Relaxed structures: P63mc CdS(11-20) on P3221 SiO2(01-11)

2 cells of CdS(11-20) on 3 of SiO2(01-11), with [1-101] along [10-1-1]; the film is strained by +1.7% and +1.2% in the plane and −1.5% along its normal. The learned potential PET-MAD placed the film on the substrate, for up to three pairs of terminations. DFT then relaxed up to 6 Å on each side of the interface, with the rest of the substrate held and the rest of the film rigid, and the same atoms of each slab alone.

The interface (36 Cd, 108 O, 36 S and 54 Si atoms), relaxed in r2SCAN+rVV10:
234
Lattice="7.311 6.8404 0 -7.311 6.8404 0 0 0 50.4" pbc="T T F"
O -1.329 5.478 6.927
O 3.545 5.478 6.927
O 1.108 12.318 6.927
O -3.066 3.472 7.726
O 1.808 3.472 7.726
O -0.629 10.313 7.726
Si -2.143 4.816 8.041
Si 2.731 4.816 8.041
Si 0.294 11.656 8.041
O -0.113 1.616 8.191
O -2.55 8.456 8.191
O 2.324 8.456 8.191
Si 1.31 2.265 8.611
Si -1.127 9.106 8.611
Si 3.747 9.106 8.611
O -5.008 7.83 8.74
O -0.134 7.83 8.74
O 4.74 7.83 8.74
O -3.228 5.864 8.83
O 1.646 5.864 8.83
O -0.791 12.705 8.83
Si -3.504 7.403 8.896
Si 1.37 7.403 8.896
Si 6.244 7.403 8.896
O -1.294 4.306 9.399
O 3.58 4.306 9.399
O 1.143 11.146 9.399
O 1.1 2.708 10.172
O -1.337 9.549 10.172
O 3.537 9.549 10.172
O -0.722 0.84 10.842
O -3.159 7.68 10.842
O 1.715 7.68 10.842
Si -1.28 4.703 10.93
Si 3.594 4.703 10.93
Si 1.157 11.543 10.93
O -5.162 5.973 11.214
O -0.288 5.973 11.214
O 4.586 5.973 11.214
Si 0.173 2.236 11.364
Si -2.264 9.077 11.364
Si 2.61 9.077 11.364
O -2.695 5.136 11.565
O 2.179 5.136 11.565
O -0.258 11.976 11.565
O -0.857 3.386 11.793
Si -3.714 6.329 11.784
Si 1.16 6.329 11.784
Si 6.034 6.329 11.784
O -3.294 10.226 11.793
O 1.58 10.226 11.793
O 1.107 1.922 12.62
O -1.33 8.762 12.62
O 3.544 8.762 12.62
O -3.767 6.646 13.36
O 1.107 6.646 13.36
O 5.981 6.646 13.36
Si 1.132 2.183 14.215
Si -1.305 9.024 14.215
Si 3.569 9.024 14.215
O -0.762 5.115 14.364
O 4.112 5.115 14.364
O 1.675 11.955 14.364
O -2.782 3.445 14.536
O 2.092 3.444 14.536
O -0.345 10.285 14.536
Si -4.701 6.402 14.651
Si 0.173 6.402 14.651
Si 5.047 6.402 14.651
O -0.345 2.519 14.766
O -2.782 9.36 14.766
O 2.092 9.36 14.766
O -5.636 7.689 14.938
O -0.762 7.689 14.938
O 4.112 7.689 14.938
Si -1.305 3.78 15.086
Si 3.569 3.78 15.086
Si 1.132 10.621 15.086
O -3.767 6.158 15.941
O 1.107 6.158 15.941
O 5.981 6.158 15.941
O -1.33 4.042 16.682
O 3.544 4.042 16.682
O 1.107 10.882 16.682
Si -3.742 6.419 17.537
Si 1.132 6.419 17.537
Si 6.006 6.419 17.537
O 1.675 2.51 17.685
O -0.762 9.351 17.685
O 4.112 9.351 17.685
O -0.345 0.84 17.857
O -2.782 7.68 17.857
O 2.092 7.68 17.857
Si -2.264 3.797 17.972
Si 2.61 3.797 17.972
Si 0.173 10.638 17.972
O -5.219 6.755 18.087
O -0.345 6.755 18.087
O 4.529 6.755 18.087
O -3.199 5.085 18.259
O 1.675 5.085 18.259
O -0.762 11.925 18.259
Si 1.132 1.176 18.408
Si -1.305 8.016 18.408
Si 3.569 8.016 18.408
O -1.33 3.553 19.263
O 3.544 3.553 19.263
O 1.107 10.393 19.263
O 1.107 1.437 20.003
O -1.33 8.277 20.003
O 3.544 8.277 20.003
Si -1.315 3.824 20.864
Si 3.605 3.837 20.861
O 1.66 6.764 20.939
Si 1.152 10.649 20.863
O 6.647 6.732 21.048
O -5.219 5.082 21.176
O -0.325 5.066 21.171
O 4.583 5.089 21.173
Si 0.201 1.232 21.325
O -3.221 6.741 21.262
Si -2.254 8.032 21.316
Si 2.618 8.018 21.288
O -2.782 4.162 21.427
O 2.129 4.183 21.406
O -0.335 10.951 21.4
O -0.815 2.464 21.556
O -3.168 9.338 21.581
O 1.726 9.33 21.602
Si 1.15 5.437 21.708
Si -1.247 12.243 21.747
Si -3.786 5.348 21.885
O 3.589 7.698 22.536
O -1.216 7.827 22.531
O 1.148 1.191 22.622
O 1.179 5.782 23.283
O -1.209 12.511 23.331
O -3.951 5.314 23.483
O -0.69 4.231 24.137
Si 3.702 8.02 24.11
Si -1.17 8.071 24.109
Si 1.17 1.248 24.248
O 4.29 4.157 24.319
O 4.577 9.362 24.343
O -0.168 9.307 24.392
Si 0.329 5.43 24.619
O 2.262 2.394 24.683
Si 5.252 5.438 24.688
O -5.856 6.584 24.704
O 2.236 8.277 24.705
O -2.618 8.394 24.746
O -0.303 1.723 24.804
Si -1.32 2.996 24.946
Si -4.745 5.414 24.929
O -0.725 6.701 24.862
O 4.349 6.786 24.916
Si -3.551 9.683 25.114
O 1.738 10.842 25.237
Si 1.19 9.337 25.288
O 1.161 5.161 25.919
O -1.125 12.215 25.991
O -3.798 5.698 26.138
Cd -2.025 6.493 26.873
S -1.564 3.643 26.984
S 0.476 8.451 27.141
S -3.264 10.288 27.108
Cd 6.099 7.266 27.2
Cd 1.09 3.577 27.368
S 1.095 1.103 27.455
Cd -0.629 10.703 27.482
Cd -3.403 3.261 28.876
Cd 1.795 6.907 28.914
S 4.246 7.544 28.898
S 1.535 11.066 29.034
S -2.822 7.285 29.178
Cd -5.285 6.654 29.308
S 1.782 4.436 29.616
Cd -3.534 9.686 29.572
S -2.054 3.984 31.008
Cd 5.346 6.659 31.069
S 0.593 7.552 31.11
S -1.895 10.92 31.075
S 0.467 0.638 31.207
Cd 0.33 3.16 31.237
Cd 0.516 10.087 31.153
Cd -1.711 6.494 31.289
Cd -3.128 3.19 33.177
S 1.787 4.046 33.177
Cd -5.548 6.61 33.176
Cd 1.764 6.61 33.176
S -3.137 7.465 33.176
S 4.174 7.465 33.176
Cd -3.128 10.03 33.177
S 1.787 10.887 33.177
S 0.519 0.625 35.22
Cd 0.527 3.19 35.22
S -1.869 4.046 35.22
Cd -1.892 6.61 35.219
Cd 5.419 6.61 35.219
S 0.519 7.465 35.22
Cd 0.527 10.03 35.22
S -1.869 10.887 35.22
Cd -3.128 3.19 37.264
S 1.787 4.046 37.264
Cd -5.548 6.61 37.263
Cd 1.764 6.61 37.263
S -3.137 7.465 37.263
S 4.174 7.465 37.263
Cd -3.128 10.03 37.264
S 1.787 10.887 37.264
S 0.533 0.593 39.328
Cd 0.517 3.155 39.256
S -1.882 4.013 39.322
Cd -1.867 6.576 39.254
Cd 5.444 6.576 39.254
S 0.533 7.433 39.328
Cd 0.517 9.995 39.256
S -1.882 10.854 39.322
S 1.755 4.004 41.322
S -3.103 7.426 41.321
S 4.208 7.426 41.321
S 1.755 10.844 41.322
Cd -3.146 3.164 41.411
Cd -5.51 6.582 41.416
Cd 1.801 6.582 41.416
Cd -3.146 10.005 41.411
Cd 0.132 2.855 42.872
Cd -1.481 6.28 42.869
Cd 5.83 6.28 42.869
Cd 0.132 9.696 42.872
S -1.974 3.958 43.482
S -6.684 7.375 43.486
S 0.627 7.375 43.486
S -1.974 10.799 43.482

The strained slab of P63mc CdS(11-20) alone (36 Cd and 36 S atoms), relaxed in r2SCAN+rVV10:
72
Lattice="7.311 6.8404 0 -7.311 6.8404 0 0 0 30.24" pbc="T T F"
S -1.975 3.95 6.858
S -6.689 7.372 6.856
S 0.621 7.372 6.856
S -1.975 10.79 6.858
Cd 0.133 2.854 7.469
Cd -1.484 6.272 7.473
Cd 5.827 6.272 7.473
Cd 0.133 9.694 7.469
Cd -3.148 3.156 8.928
Cd -5.514 6.577 8.923
Cd 1.797 6.577 8.923
Cd -3.148 9.997 8.928
S 1.755 4 9.02
S -3.108 7.421 9.02
S 4.203 7.421 9.02
S 1.755 10.84 9.02
S 0.529 0.588 11.014
S -1.883 4.007 11.018
S 0.529 7.428 11.014
S -1.883 10.847 11.018
Cd 0.515 3.147 11.084
Cd -1.869 6.566 11.084
Cd 5.442 6.566 11.084
Cd 0.515 9.987 11.084
Cd -3.131 3.183 13.075
S 1.785 4.04 13.075
Cd -5.55 6.603 13.074
Cd 1.761 6.603 13.074
S -3.139 7.458 13.074
S 4.172 7.458 13.074
Cd -3.131 10.024 13.075
S 1.785 10.88 13.075
S 0.517 0.618 15.118
Cd 0.525 3.183 15.119
S -1.871 4.04 15.119
Cd -1.894 6.603 15.118
Cd 5.417 6.603 15.118
S 0.517 7.458 15.118
Cd 0.525 10.024 15.119
S -1.871 10.88 15.119
Cd -3.131 3.183 17.162
S 1.785 4.04 17.162
Cd -5.55 6.603 17.161
Cd 1.761 6.603 17.161
S -3.139 7.458 17.162
S 4.172 7.458 17.162
Cd -3.131 10.024 17.162
S 1.785 10.88 17.162
S 0.531 0.586 19.226
Cd 0.515 3.148 19.154
S -1.885 4.006 19.221
Cd -1.869 6.569 19.152
Cd 5.442 6.569 19.152
S 0.531 7.426 19.226
Cd 0.515 9.988 19.154
S -1.884 10.847 19.221
S 1.753 3.997 21.22
S -3.106 7.42 21.219
S 4.206 7.42 21.219
S 1.753 10.837 21.22
Cd -3.148 3.158 21.309
Cd -5.512 6.575 21.314
Cd 1.799 6.575 21.314
Cd -3.148 9.998 21.309
Cd 0.129 2.849 22.77
Cd -1.483 6.273 22.767
Cd 5.828 6.273 22.767
Cd 0.129 9.689 22.77
S -1.977 3.951 23.38
S -6.687 7.369 23.384
S 0.624 7.369 23.384
S -1.976 10.792 23.38
